Relaxed structures from a DFT study of a regular O atom near the interface of amorphous HfO2 on amorphous InGaZn4O7

They can include metastable forms and reference structures, such as a clean host or a free molecule. Learned potentials proposed many of the starting structures, and made any amorphous part.

A reaction's end (Ga11HHf40In11O157Zn44, charge +1), relaxed in r2SCAN:
264
Lattice="11 0 0 0 11 0 0 0 26.5684" pbc="T T T"
O 4.393 8.621 0.135
O 10.952 7.118 0.545
O 2.957 6.479 0.658
In 1.486 2.509 0.851
O 6.781 8.977 0.912
O 9.727 9.498 0.873
Zn 7.338 7.114 1.104
Zn 0.172 10.78 1.056
O 6.183 5.55 1.316
Zn 5.908 1.801 1.429
Zn 2.867 8.369 1.446
O 1.299 4.473 1.48
O 1.867 9.962 1.526
O 5.179 10.985 1.525
In 7.999 10.521 1.573
O 10.87 1.571 2.028
Zn 4.429 6.012 1.959
Zn 3.34 0.059 2.162
Zn 10.175 7.927 2.168
O 7.805 1.443 2.314
O 2.639 1.858 2.482
Zn 5.548 9.156 2.501
O 5.415 3.243 2.596
O 8.913 4.122 2.67
Zn 6.939 4.369 2.689
Ga 9.309 2.358 2.769
O 8.432 7.25 2.776
O 4.262 7.801 2.866
Zn 1.481 5.17 3.226
O 3.46 5.423 3.613
O 0.122 6.506 3.642
O 7.065 9.959 3.585
Zn 0.995 1.831 3.714
In 3.744 3.215 3.74
O 10.259 9.172 3.919
O 4.022 10.572 4.017
In 9.066 5.701 4.11
Zn 5.818 0.238 4.393
Zn 8.207 8.648 4.402
O 9.958 1.871 4.516
O 1.729 3.515 4.455
O 7.111 4.877 4.624
Ga 3.655 7.06 4.577
O 2.208 8.343 4.566
Zn 10.121 10.935 4.719
Ga 0.418 7.952 4.754
O 5.044 2.052 5.033
O 1.284 0.292 5.084
Ga 2.751 10.025 5.153
Zn 6.37 3.363 5.456
O 8.294 7.193 5.661
O 5.066 7.388 5.713
Zn 1.06 4.677 5.93
O 10.064 4.95 5.856
Zn 9.566 3.064 6.089
Zn 6.541 6.146 6.079
O 8.927 10.422 6.162
O 2.377 6.079 6.289
O 6.038 10.864 6.423
Ga 1.2 1.345 6.628
O 0.118 7.92 6.564
Zn 5.383 8.996 6.735
Zn 4.673 1.307 6.761
O 7.778 2.434 6.759
O 0.455 2.975 6.938
O 5.342 4.5 6.861
O 3.309 9.487 6.869
Ga 7.715 0.526 6.968
In 9.488 6.557 7.306
Zn 10.26 9.547 7.347
O 2.861 1.132 7.409
Zn 3.71 5.292 7.474
Zn 2.021 7.664 7.535
O 0.159 0.271 7.71
O 7.626 5.531 7.949
O 6.385 8.377 8.341
In 6.575 3.662 8.395
Ga 2.693 10.455 8.448
O 5.222 2.037 8.501
Zn 0.596 3.831 8.729
O 10.661 5.518 8.73
O 9.469 8.363 8.732
O 7.748 0.335 8.82
O 3.524 6.895 8.844
O 1.494 9.083 8.845
O 2.56 4.122 8.913
Zn 3.331 2.36 9.223
Ga 0.284 0.866 9.447
Zn 4.66 8.371 9.451
Zn 5.786 0.571 9.564
In 6.737 6.427 9.591
O 4.218 10.271 9.557
In 7.798 9.316 9.706
O 10.527 2.495 9.797
O 2.065 0.792 9.856
O 5.333 4.856 10.017
Zn 8.597 1.563 10.195
In 10.992 8.915 10.329
O 7.377 3.109 10.377
In 3.279 5.509 10.435
O 10.12 10.837 10.38
Ga 10.282 5.894 10.46
O 6.038 7.893 10.843
O 8.438 6.108 10.871
O 4.078 2.08 11.082
O 0.554 7.069 11.077
O 6.699 10.745 11.097
Zn 5.584 3.355 11.37
H 5.987 10.089 11.369
O 8.921 8.845 11.465
In 3.318 10.973 11.549
Zn 8.398 4.269 11.63
O 10.415 4.501 11.694
Zn 10.762 2.593 11.803
O 1.587 9.766 11.92
O 2.251 4.601 12.062
O 3.698 6.829 12.137
O 9.033 1.569 12.241
Zn 2.078 7.934 12.198
Zn 9.311 10.605 12.225
Zn 2.716 2.705 12.332
O 4.791 9.661 12.322
Zn 8.287 7.373 12.53
Ga 5.156 7.891 12.575
O 1.055 1.764 12.93
Zn 0.528 5.456 13.058
O 5.141 4.033 13.167
Zn 6.076 10.887 13.277
O 6.548 7.035 13.445
O 3.964 0.762 13.514
O 8.182 4.111 13.545
Zn 3.474 5.14 13.582
Zn 0.984 10.828 13.683
O 6.557 1.699 13.829
O 9.553 6.647 13.85
O 1.37 7.119 13.789
Ga 8.303 2.281 13.854
O 10.159 9.957 13.853
Zn 6.483 5.087 13.997
O 2.962 3.113 14.31
O 7.116 9.628 14.311
Zn 10.72 8.117 14.354
O 10.921 4.242 14.603
Hf 4.817 2.302 14.722
O 4.481 8.291 14.686
O 2.114 9.714 14.889
Zn 3.991 10.291 14.885
Hf 1.139 2.681 14.98
O 9.336 1.524 15.168
Hf 9.273 5.248 15.327
O 3.096 5.741 15.411
Hf 2.554 7.698 15.435
Hf 8.733 10.332 15.381
Hf 6.498 7.864 15.539
O 0.97 0.853 15.587
O 7.263 5.903 15.618
O 5.093 3.82 16.046
O 4.741 0.773 16.106
O 8.453 8.345 16.099
O 8.185 3.75 16.208
O 0.636 7.914 16.175
O 7.528 0.489 16.535
O 10.238 9.98 16.625
O 1.856 3.317 16.767
Hf 1.285 10.283 16.885
O 5.361 6.614 16.997
O 5.848 9.147 16.998
Hf 3.379 4.673 17.149
O 9.796 6.017 17.096
Hf 8.726 2.079 17.234
O 2.91 8.828 17.167
Hf 6.612 4.741 17.387
Hf 10.093 8.012 17.488
Hf 5.856 0.11 17.705
O 1.941 0.714 18.074
O 10.25 3.524 18.057
Hf 4.466 7.964 18.195
O 10.168 1.032 18.28
O 7.252 2.903 18.34
O 2.953 6.286 18.293
Hf 0.908 2.323 18.507
O 4.891 4.312 18.505
O 7.688 5.848 18.735
O 0.34 9.375 18.659
O 8.734 8.691 18.909
O 7.512 0.339 19.004
O 4.741 9.908 18.99
O 5.098 1.521 19.222
O 2.318 3.845 19.174
Hf 9.574 5.13 19.183
O 0.223 6.798 19.259
Hf 9.36 10.623 19.576
O 5.622 7.435 19.829
Hf 4.187 3.263 20.093
Hf 1.812 5.694 20.086
Hf 7.214 2.022 20.343
Hf 7.654 7.703 20.296
O 8.653 3.663 20.39
Hf 1.084 8.828 20.407
O 0.638 2.023 20.505
Hf 4.36 0.005 20.578
O 2.732 7.585 20.615
O 2.396 10.354 20.572
O 10.95 4.681 20.738
O 8.993 1.148 20.848
O 8.971 6.417 20.94
O 5.892 3.45 21.11
O 10.876 10.38 21.058
O 3.334 1.707 21.188
O 3.545 5.005 21.189
O 8.349 9.534 21.282
O 6.169 0.537 21.437
Hf 10.024 2.767 21.569
Hf 4.683 7.396 21.675
Hf 1.583 0.76 21.854
O 4.701 9.463 21.899
O 10.952 8 22.049
O 6.702 8.001 22.158
O 1.391 5.949 22.312
Hf 10.199 5.916 22.483
O 5.731 5.901 22.64
O 7.831 2.547 22.662
Hf 6.59 10.05 22.722
O 1.708 3.244 22.943
Hf 9.883 9.884 22.851
O 10.836 1.172 22.952
Hf 6.529 4.087 22.983
O 1.625 9.732 22.995
Hf 2.927 4.675 23.14
O 10.286 3.961 23.209
O 8.26 5.498 23.445
O 3.558 7.299 23.362
Hf 1.53 7.719 23.463
O 4.607 3.495 23.632
O 8.279 10.9 23.56
O 2.379 0.999 23.785
O 8.833 8.276 23.776
Hf 7.1 7.092 24.099
O 5.717 0.606 24.236
Hf 0.521 2.483 24.502
O 10.947 6.732 24.468
O 6.051 8.903 24.506
Hf 7.748 1.52 24.654
O 10.776 9.686 24.738
Hf 4.062 1.895 24.861
Zn 9.125 4.159 24.908
O 2.445 5.687 24.855
O 7.173 3.586 24.976
Hf 1.84 10.441 24.997
O 9.535 2.107 25.113
O 5.593 6.122 25.255
O 2.141 8.424 25.285
Hf 3.904 7.168 25.471
O 2.385 2.929 25.581
Hf 9.848 8.107 25.64
O 10.969 4.122 25.744
O 3.656 0.038 25.781
O 8.185 7.011 25.908
O 0.817 0.886 26.054
Hf 5.554 10.194 26.067
O 7.282 0.401 26.316
Zn 5.902 4.41 26.27
O 5.099 2.616 26.391
Hf 1.093 5.641 26.414

A reaction's end (Ga11HHf40In11O157Zn44, charge +1), relaxed in HSE06:
264
Lattice="11 0 0 0 11 0 0 0 26.5684" pbc="T T T"
O 4.407 8.632 0.094
O 10.957 7.122 0.537
O 2.962 6.493 0.631
In 1.49 2.523 0.847
O 6.795 8.986 0.888
O 9.733 9.507 0.878
Zn 0.18 10.796 1.047
Zn 7.342 7.113 1.087
O 6.178 5.551 1.306
Zn 5.906 1.81 1.415
Zn 2.871 8.394 1.375
O 1.318 4.486 1.465
O 1.874 9.98 1.518
In 8.004 10.528 1.541
O 5.171 10.994 1.497
Zn 4.418 6.018 1.929
O 10.881 1.595 2.016
Zn 3.339 0.081 2.169
Zn 10.181 7.923 2.171
O 7.824 1.44 2.275
O 2.637 1.88 2.478
Zn 5.564 9.193 2.462
O 5.402 3.24 2.596
O 8.899 4.12 2.683
Zn 6.921 4.377 2.693
Ga 9.312 2.361 2.751
O 8.439 7.235 2.77
O 4.277 7.835 2.805
Zn 1.488 5.179 3.219
O 3.467 5.461 3.618
O 7.074 9.966 3.57
Zn 0.995 1.848 3.716
In 3.741 3.227 3.737
O 0.117 6.497 3.659
O 10.272 9.159 3.932
O 4.014 10.565 4.016
In 9.053 5.691 4.114
Zn 5.806 0.221 4.411
O 1.739 3.533 4.447
Zn 8.209 8.622 4.362
O 9.957 1.867 4.492
Ga 3.719 7.133 4.486
O 7.094 4.876 4.624
O 2.22 8.328 4.598
Zn 10.119 10.93 4.715
Ga 0.424 7.934 4.77
O 5.019 2.071 5.04
O 1.292 0.302 5.09
Ga 2.747 10.028 5.162
Zn 6.354 3.372 5.484
O 8.286 7.184 5.657
O 5.068 7.412 5.684
Zn 1.022 4.644 5.943
O 10.028 4.933 5.854
Zn 9.551 3.042 6.078
Zn 6.526 6.149 6.072
O 8.939 10.467 6.177
O 2.281 6.015 6.422
O 6.04 10.876 6.423
Ga 1.2 1.325 6.649
O 0.082 7.91 6.566
Zn 4.66 1.312 6.767
O 7.763 2.437 6.77
Zn 5.362 9.002 6.761
O 0.428 2.941 6.946
O 5.342 4.514 6.891
O 3.328 9.533 6.869
Ga 7.705 0.536 6.98
In 9.469 6.539 7.301
Zn 10.228 9.538 7.343
O 2.856 1.141 7.432
Zn 3.685 5.264 7.504
Zn 1.953 7.579 7.608
O 0.208 0.22 7.737
O 7.619 5.529 7.975
In 6.564 3.664 8.413
O 6.37 8.376 8.361
O 5.23 2.035 8.509
Ga 2.683 10.436 8.455
Zn 0.59 3.827 8.735
O 10.643 5.514 8.733
O 9.451 8.356 8.734
O 7.752 0.321 8.824
O 3.53 6.868 8.893
O 1.511 9.042 8.869
O 2.551 4.093 8.97
Zn 3.331 2.332 9.24
Zn 5.78 0.543 9.549
Ga 0.296 0.846 9.462
Zn 4.653 8.358 9.482
In 6.732 6.411 9.608
O 4.21 10.26 9.561
In 7.784 9.301 9.709
O 10.533 2.468 9.8
O 2.07 0.763 9.87
O 5.341 4.84 10.037
Zn 8.596 1.56 10.193
In 10.975 8.902 10.31
O 7.378 3.105 10.379
O 10.138 10.817 10.391
In 3.299 5.484 10.46
Ga 10.269 5.891 10.46
O 8.432 6.096 10.879
O 6.043 7.864 10.852
O 4.073 2.055 11.105
O 0.518 7.08 11.084
O 6.698 10.729 11.085
Zn 5.581 3.329 11.383
H 5.987 10.083 11.372
O 8.905 8.837 11.454
Zn 8.408 4.26 11.633
In 3.326 10.955 11.558
O 10.421 4.497 11.685
Zn 10.757 2.584 11.806
O 1.603 9.771 11.94
O 2.26 4.605 12.082
O 3.695 6.831 12.141
O 9.031 1.566 12.241
Zn 2.063 7.925 12.193
Zn 9.306 10.59 12.219
Zn 2.717 2.709 12.344
O 4.801 9.648 12.297
Zn 8.285 7.365 12.532
Ga 5.152 7.884 12.578
O 1.056 1.774 12.94
Zn 0.511 5.458 13.07
O 5.146 4.031 13.179
Zn 6.056 10.888 13.278
O 4.003 0.734 13.528
O 6.54 7.039 13.459
O 8.188 4.108 13.551
Zn 3.479 5.136 13.597
Zn 0.979 10.823 13.687
O 6.56 1.702 13.829
Ga 8.301 2.281 13.849
O 1.364 7.127 13.796
O 9.552 6.642 13.861
O 10.145 9.96 13.854
Zn 6.495 5.086 14.005
O 2.972 3.091 14.323
O 7.106 9.64 14.323
Zn 10.712 8.12 14.359
O 10.918 4.242 14.617
Hf 4.826 2.3 14.729
O 4.471 8.294 14.693
O 2.107 9.723 14.915
Zn 3.984 10.293 14.928
Hf 1.139 2.681 14.98
O 9.315 1.528 15.172
Hf 9.274 5.254 15.349
O 3.087 5.746 15.421
Hf 2.544 7.702 15.439
Hf 8.723 10.343 15.383
Hf 6.494 7.871 15.54
O 0.953 0.862 15.59
O 7.27 5.91 15.629
O 5.096 3.826 16.05
O 4.748 0.784 16.122
O 8.453 8.353 16.096
O 8.184 3.764 16.223
O 0.629 7.926 16.18
O 7.529 0.494 16.549
O 10.23 9.987 16.618
O 1.85 3.321 16.765
Hf 1.272 10.29 16.887
O 5.369 6.62 16.999
O 5.842 9.152 16.995
Hf 3.377 4.667 17.149
O 9.805 6.031 17.12
Hf 8.725 2.087 17.238
O 2.903 8.822 17.174
Hf 6.607 4.745 17.392
Hf 10.08 8.034 17.483
Hf 5.862 0.113 17.713
O 1.934 0.722 18.066
O 10.249 3.526 18.052
Hf 4.47 7.969 18.19
O 10.162 1.042 18.28
O 7.25 2.904 18.342
O 2.961 6.281 18.292
Hf 0.906 2.327 18.503
O 4.888 4.305 18.503
O 7.685 5.849 18.745
O 0.312 9.402 18.654
O 8.727 8.697 18.907
O 7.514 0.343 19.011
O 4.747 9.907 18.988
O 5.098 1.515 19.225
O 2.326 3.842 19.16
Hf 9.562 5.121 19.19
O 0.271 6.856 19.302
Hf 9.364 10.627 19.576
O 5.628 7.445 19.826
Hf 4.185 3.255 20.089
Hf 1.832 5.701 20.076
Hf 7.214 2.018 20.345
Hf 7.659 7.699 20.288
O 8.66 3.659 20.384
Hf 1.073 8.801 20.384
O 0.642 2.022 20.501
O 2.746 7.586 20.61
O 2.397 10.335 20.567
Hf 4.357 10.998 20.574
O 10.957 4.687 20.719
O 8.998 1.149 20.845
O 8.989 6.42 20.922
O 5.89 3.448 21.102
O 10.88 10.368 21.053
O 3.329 1.694 21.177
O 3.542 4.994 21.179
O 8.358 9.532 21.279
O 6.165 0.534 21.43
Hf 10.032 2.76 21.562
Hf 4.691 7.412 21.667
Hf 1.581 0.741 21.839
O 4.713 9.466 21.898
O 6.712 8.002 22.146
O 10.956 8.006 22.053
O 1.395 5.96 22.302
Hf 10.215 5.913 22.462
O 7.825 2.548 22.647
O 5.73 5.909 22.631
Hf 6.604 10.051 22.709
Hf 9.888 9.88 22.845
O 10.846 1.181 22.938
O 1.718 3.268 22.96
Hf 6.532 4.097 22.966
O 1.626 9.741 22.996
Hf 2.938 4.694 23.131
O 10.29 3.967 23.189
O 3.556 7.298 23.348
O 8.265 5.509 23.42
Hf 1.529 7.726 23.459
O 8.287 10.903 23.548
O 4.611 3.508 23.625
O 2.371 1.01 23.772
O 8.836 8.289 23.778
Hf 7.113 7.098 24.089
O 5.729 0.614 24.227
Hf 0.534 2.486 24.493
O 10.952 6.739 24.462
O 6.065 8.911 24.483
Hf 7.753 1.526 24.632
O 10.786 9.682 24.731
Hf 4.062 1.905 24.848
O 2.449 5.7 24.845
Zn 9.136 4.158 24.886
O 7.181 3.594 24.95
Hf 1.846 10.452 24.983
O 9.539 2.119 25.09
O 5.602 6.136 25.241
O 2.151 8.434 25.272
Hf 3.911 7.175 25.445
O 2.394 2.924 25.589
Hf 9.855 8.11 25.635
O 3.666 0.045 25.747
O 10.983 4.125 25.732
O 8.197 7.01 25.896
O 0.825 0.895 26.043
Hf 5.566 10.206 26.04
Zn 5.912 4.417 26.246
O 7.292 0.403 26.293
O 5.112 2.621 26.369
Hf 1.096 5.647 26.398
